Relaxed structures: V(110) on NaTaO3(010) (orthorhombic perovskite structure)

The metal film is strained to fit the substrate, and the learned potential PET-MAD placed it. DFT then relaxed the substrate's upper half and the film's two nearest planes, with the rest of the film rigid.

The interface (16 Na, 48 O, 16 Ta and 36 V atoms), relaxed in r2SCAN+rVV10:
116
Lattice="5.4348 5.5038 0 -5.4348 5.5038 0 0 0 34.5167" pbc="T T F"
Na -1.484 3.98 5.5
Na -1.484 9.484 5.5
O 0.295 2.871 5.948
O -3.243 5.152 5.887
O 2.192 5.152 5.887
O 0.295 8.375 5.948
Na -1.618 6.709 6.636
Na 3.817 6.709 6.636
Ta 1.242 4.029 6.962
Ta 1.242 9.533 6.962
O -2.585 2.97 7.484
O 2.85 2.97 7.484
O -0.201 5.275 7.498
O -0.201 10.779 7.498
O 1.143 3.884 9.1
O 1.143 9.388 9.1
O -3.809 6.637 9.268
O 1.625 6.637 9.268
Ta 0.058 0.085 9.435
Ta 0.058 5.589 9.435
Ta -2.64 2.81 9.454
Ta -2.64 8.314 9.454
O -1.131 1.579 9.598
O -1.131 7.083 9.598
O -1.525 4.309 9.819
O 3.91 4.309 9.819
O 2.32 2.685 11.369
Na -0.018 2.945 11.358
O -5.033 5.394 11.372
O 0.402 5.394 11.372
Na -2.691 5.666 11.366
Na 2.743 5.666 11.366
O 2.32 8.188 11.369
Na -0.018 8.449 11.358
O -1.141 1.59 13.015
O -1.576 4.342 13.015
O 3.858 4.342 13.015
O -1.141 7.094 13.015
Ta 0 0 13.305
Ta -2.717 2.752 13.305
Ta 2.717 2.752 13.305
Ta 0 5.504 13.305
O 1.142 3.918 13.608
O -3.865 6.675 13.647
O 1.577 6.671 13.614
O 1.147 9.427 13.608
Na 0.026 2.595 15.244
O -2.297 8.378 15.249
O -2.345 2.829 15.275
Na -2.734 5.315 15.279
Na 2.68 5.351 15.27
O -0.377 5.623 15.252
O 5.025 5.566 15.262
Na 0.063 8.108 15.256
O 1.195 3.986 16.789
O 1.187 9.469 16.873
Ta 0.05 5.466 17.144
O -3.872 6.705 17.087
Ta 0.033 10.951 17.148
Ta -2.603 2.736 17.223
O 1.576 6.735 17.221
Ta -2.65 8.188 17.151
O -1.065 1.654 17.384
O -1.091 7.155 17.368
O -1.607 4.448 17.466
O 3.826 4.408 17.545
O 2.545 3.02 19.113
O 0.108 5.194 19.142
O -2.726 3.047 19.237
O 0.054 10.747 19.157
Na 1.112 1.494 19.819
Ta 3.988 4.16 19.755
Na 1.317 6.92 19.797
Ta -1.415 4.325 19.927
O -2.521 5.764 20.429
Na 1.321 4.112 20.499
O -0.397 8.275 20.523
Na 1.31 9.664 20.499
O 2.998 5.552 20.627
O -0.445 2.859 20.907
V -2.121 5.831 22.317
V -1.323 1.763 22.363
V -0.836 8.447 22.388
V 3.089 4.849 22.474
V -0.499 4.115 22.59
V 0.823 6.413 22.841
V 1.762 2.358 22.874
V -5.093 5.382 22.934
V -3.165 3.347 22.97
V 1.283 4.44 24.546
V 0.068 2.018 24.604
V 4.316 5.083 24.642
V -3.529 5.672 24.628
V -0.551 6.282 24.594
V 2.49 6.854 24.593
V -2.339 8.115 24.602
V 0.622 8.717 24.638
V -1.755 3.819 24.677
V -1.446 1.694 26.639
V 1.573 2.305 26.639
V -3.258 3.528 26.639
V -0.239 4.14 26.639
V 2.781 4.751 26.639
V -5.07 5.363 26.639
V -2.05 5.975 26.639
V 0.969 6.586 26.639
V -0.843 8.421 26.639
V 0.063 2 28.744
V -1.748 3.834 28.744
V 1.271 4.446 28.744
V 4.29 5.057 28.744
V -3.56 5.669 28.744
V -0.541 6.28 28.744
V 2.479 6.892 28.744
V -2.352 8.115 28.744
V 0.667 8.726 28.744

The substrate's slab alone (16 Na, 48 O and 16 Ta atoms), relaxed in r2SCAN+rVV10:
80
Lattice="5.4348 5.5038 0 -5.4348 5.5038 0 0 0 34.5167" pbc="T T F"
Na -1.484 3.98 5.5
Na -1.484 9.484 5.5
O 0.295 2.871 5.948
O -3.243 5.152 5.887
O 2.192 5.152 5.887
O 0.295 8.375 5.948
Na -1.618 6.709 6.636
Na 3.817 6.709 6.636
Ta 1.242 4.029 6.962
Ta 1.242 9.533 6.962
O -2.585 2.97 7.484
O 2.85 2.97 7.484
O -0.201 5.275 7.498
O -0.201 10.779 7.498
O 1.143 3.884 9.1
O 1.143 9.388 9.1
O -3.809 6.637 9.268
O 1.625 6.637 9.268
Ta 0.058 0.085 9.435
Ta 0.058 5.589 9.435
Ta -2.64 2.81 9.454
Ta -2.64 8.314 9.454
O -1.131 1.579 9.598
O -1.131 7.083 9.598
O -1.525 4.309 9.819
O 3.91 4.309 9.819
O 2.32 2.685 11.369
Na -0.018 2.945 11.358
O -5.033 5.394 11.372
O 0.402 5.394 11.372
Na -2.691 5.666 11.366
Na 2.743 5.666 11.366
O 2.32 8.188 11.369
Na -0.018 8.449 11.358
O -1.141 1.59 13.015
O -1.576 4.342 13.015
O 3.858 4.342 13.015
O -1.141 7.094 13.015
Ta 0 0 13.305
Ta -2.717 2.752 13.305
Ta 2.717 2.752 13.305
Ta 0 5.504 13.305
O 1.137 3.908 13.578
O -3.855 6.663 13.617
O 1.579 6.663 13.617
O 1.137 9.412 13.578
Na 0.025 2.594 15.24
O -2.317 2.87 15.236
O -0.401 5.564 15.239
O 5.034 5.566 15.238
Na 0.024 8.097 15.239
O -2.318 8.375 15.238
Na -2.734 5.313 15.254
Na 2.701 5.314 15.254
O 1.192 3.952 16.788
O 1.193 9.456 16.782
O -3.855 6.684 17.007
O 1.578 6.682 17.001
Ta -5.358 5.45 17.154
Ta 0.074 5.452 17.155
Ta -2.666 8.178 17.175
Ta 2.769 8.175 17.172
O -1.103 1.614 17.337
O -1.103 7.12 17.338
O -1.574 4.369 17.509
O 3.865 4.369 17.511
O -2.93 2.985 19.11
O 2.511 2.988 19.116
O 0.136 5.282 19.122
O 0.148 10.781 19.122
Ta -1.474 4.224 19.64
Ta 3.983 4.215 19.645
Na 1.177 1.482 20.004
Na 1.163 6.998 20.007
O -2.428 5.381 20.647
O -0.537 3.093 20.71
O 3.033 5.37 20.662
O -0.513 8.584 20.713
Na 1.274 4.197 21.015
Na 1.267 9.71 21.106

The substrate's slab alone (16 Na, 48 O and 16 Ta atoms), relaxed in r2SCAN+rVV10:
80
Lattice="5.4348 5.5038 0 -5.4348 5.5038 0 0 0 34.5167" pbc="T T F"
Na -1.484 3.98 5.5
Na -1.484 9.484 5.5
O 0.295 2.871 5.948
O -3.243 5.152 5.887
O 2.192 5.152 5.887
O 0.295 8.375 5.948
Na -1.618 6.709 6.636
Na 3.817 6.709 6.636
Ta 1.242 4.029 6.962
Ta 1.242 9.533 6.962
O -2.585 2.97 7.484
O 2.85 2.97 7.484
O -0.201 5.275 7.498
O -0.201 10.779 7.498
O 1.143 3.884 9.1
O 1.143 9.388 9.1
O -3.809 6.637 9.268
O 1.625 6.637 9.268
Ta 0.058 0.085 9.435
Ta 0.058 5.589 9.435
Ta -2.64 2.81 9.454
Ta -2.64 8.314 9.454
O -1.131 1.579 9.598
O -1.131 7.083 9.598
O -1.525 4.309 9.819
O 3.91 4.309 9.819
O 2.32 2.685 11.369
Na -0.018 2.945 11.358
O -5.033 5.394 11.372
O 0.402 5.394 11.372
Na -2.691 5.666 11.366
Na 2.743 5.666 11.366
O 2.32 8.188 11.369
Na -0.018 8.449 11.358
O -1.141 1.59 13.015
O -1.576 4.342 13.015
O 3.858 4.342 13.015
O -1.141 7.094 13.015
Ta 0 0 13.305
Ta -2.717 2.752 13.305
Ta 2.717 2.752 13.305
Ta 0 5.504 13.305
O 1.136 3.907 13.576
O -3.855 6.663 13.619
O 1.58 6.663 13.619
O 1.136 9.411 13.576
Na 0.026 2.592 15.24
O -2.318 2.873 15.237
O -0.4 5.564 15.239
O 5.035 5.564 15.239
Na 0.026 8.096 15.24
O -2.318 8.377 15.237
Na -2.734 5.311 15.255
Na 2.701 5.311 15.255
O 1.189 3.949 16.792
O 1.189 9.453 16.792
O -3.851 6.68 17.01
O 1.583 6.68 17.01
Ta -5.359 5.447 17.156
Ta 0.076 5.447 17.156
Ta -2.66 8.173 17.174
Ta 2.775 8.173 17.174
O -1.093 1.623 17.334
O -1.093 7.126 17.334
O -1.579 4.377 17.511
O 3.856 4.377 17.511
O -2.918 2.98 19.11
O 2.517 2.98 19.11
O 0.124 5.295 19.126
O 0.124 10.799 19.126
Ta -1.483 4.235 19.648
Ta 3.952 4.235 19.648
Na 1.088 1.558 19.97
Na 1.088 7.062 19.97
O -0.53 3.117 20.726
O -2.435 5.391 20.659
O 3 5.391 20.659
O -0.531 8.62 20.726
Na -4.212 4.291 21.133
Na 1.223 4.291 21.133

The strained film alone (36 V atoms), relaxed in r2SCAN+rVV10:
36
Lattice="5.4348 5.5038 0 -5.4348 5.5038 0 0 0 34.5167" pbc="T T F"
V -1.255 1.542 23.404
V 1.765 2.154 23.404
V -3.066 3.377 23.404
V -0.047 3.988 23.404
V 2.972 4.6 23.404
V -4.878 5.211 23.404
V -1.859 5.823 23.404
V 1.161 6.434 23.404
V -0.651 8.269 23.404
V 0.252 1.846 25.288
V -1.56 3.681 25.288
V 1.46 4.293 25.288
V 4.479 4.904 25.288
V -3.371 5.516 25.288
V -0.352 6.127 25.288
V 2.667 6.739 25.288
V -2.164 7.962 25.288
V 0.856 8.573 25.288
V -1.259 1.54 27.31
V 1.76 2.152 27.31
V -3.071 3.375 27.31
V -0.052 3.987 27.31
V 2.968 4.598 27.31
V -4.883 5.21 27.31
V -1.863 5.821 27.31
V 1.156 6.433 27.31
V -0.656 8.267 27.31
V 0.25 1.846 29.414
V -1.561 3.681 29.414
V 1.458 4.292 29.414
V 4.477 4.904 29.414
V -3.373 5.515 29.414
V -0.354 6.127 29.414
V 2.666 6.738 29.414
V -2.165 7.962 29.414
V 0.854 8.573 29.414
